Relaxed point defects in Ru2Ge3 (P-4c2)

Each is one defect in a periodic cell, named by the atoms that it adds and removes. Nearby atoms may have rearranged, and its site needn't be the most stable one. Unless it was free, the lattice is the bulk crystal's, which may come from another functional.

One interstitial Si atom (Ge48Ru32Si, net moment 0.4 μB), relaxed in r2SCAN with the lattice free:
81
Lattice="11.4759 0.0015 -0.0044 0.0015 11.5875 0.024 5.7336 -5.7734 9.2401" pbc="T T T"
Ge 9.805 0.931 0.797
Ge 1.709 4.846 0.878
Ge 3.847 6.687 0.937
Ge 9.787 6.72 0.865
Ge 1.732 10.637 0.885
Ge 7.701 10.726 0.941
Ru 11.49 2.894 1.014
Ge 7.634 4.844 0.966
Ru 11.5 8.688 1.035
Ru 5.755 8.821 1.042
Ge 3.698 1.067 1.137
Ru 5.75 2.934 1.086
Ru 5.759 0.045 2.146
Ru 5.765 5.877 2.136
Ge 7.651 1.988 2.248
Ru 11.477 -0.014 2.279
Ge 3.866 3.846 2.303
Ru 11.489 5.804 2.295
Ge 7.62 7.788 2.3
Ge 3.845 9.596 2.339
Ge 9.831 3.818 2.485
Ge 1.716 7.802 2.497
Ge 9.797 9.601 2.468
Ge 13.026 2.016 2.624
Ru 2.908 0.044 3.342
Ru 8.58 -0.004 3.303
Ru 2.896 5.806 3.332
Ru 8.602 5.785 3.329
Ge 6.616 -1.648 3.683
Ge 6.609 4.229 3.738
Ge 4.859 1.657 3.757
Ge 4.852 7.318 3.856
Ge 10.581 1.361 4.045
Ge 10.617 7.249 4.01
Ge 12.349 -1.325 4.125
Ge 12.363 4.511 4.136
Ru 2.857 -2.843 4.582
Ru 2.848 2.912 4.576
Ru 8.638 2.897 4.56
Ru 8.637 8.688 4.585
Ge 7.247 0.904 5.208
Ge 4.151 -0.874 5.331
Ge 7.388 6.701 5.347
Ge 4.066 4.914 5.423
Ge 9.635 -0.91 5.534
Ge 9.633 4.936 5.54
Ru 5.748 -2.881 5.594
Ge 13.351 0.933 5.617
Ru 5.748 2.941 5.617
Ge 13.333 6.708 5.577
Ru 11.494 2.897 5.727
Ru 11.503 -2.941 5.771
Ge 9.455 1.788 6.718
Ru 11.478 -0.005 6.822
Ge 9.566 -3.802 6.929
Ge 13.41 -1.893 6.886
Ru 5.753 0.026 6.862
Ru 11.487 5.736 6.93
Ru 5.772 5.813 6.871
Ge 15.486 -3.807 6.98
Ge 7.486 -1.916 6.966
Ge 15.506 1.967 7.029
Ge 13.431 3.783 6.957
Ge 7.521 3.889 6.997
Ru 8.608 -0.016 8.041
Ru 14.359 0.036 8.02
Ge 10.826 3.443 7.982
Ru 14.359 5.826 7.965
Ru 8.712 5.793 8.115
Ge 12.32 -3.973 8.256
Ge 6.662 -4.316 8.534
Ge 10.628 -1.464 8.531
Ge 16.343 -1.449 8.529
Ge 6.652 1.5 8.543
Ge 16.344 4.332 8.536
Ge 12.312 1.195 8.843
Ru 14.364 -2.881 9.127
Ru 8.61 -2.844 9.1
Ru 8.643 2.926 9.11
Ru 14.351 2.901 9.178
Si 10.974 5.444 9.194
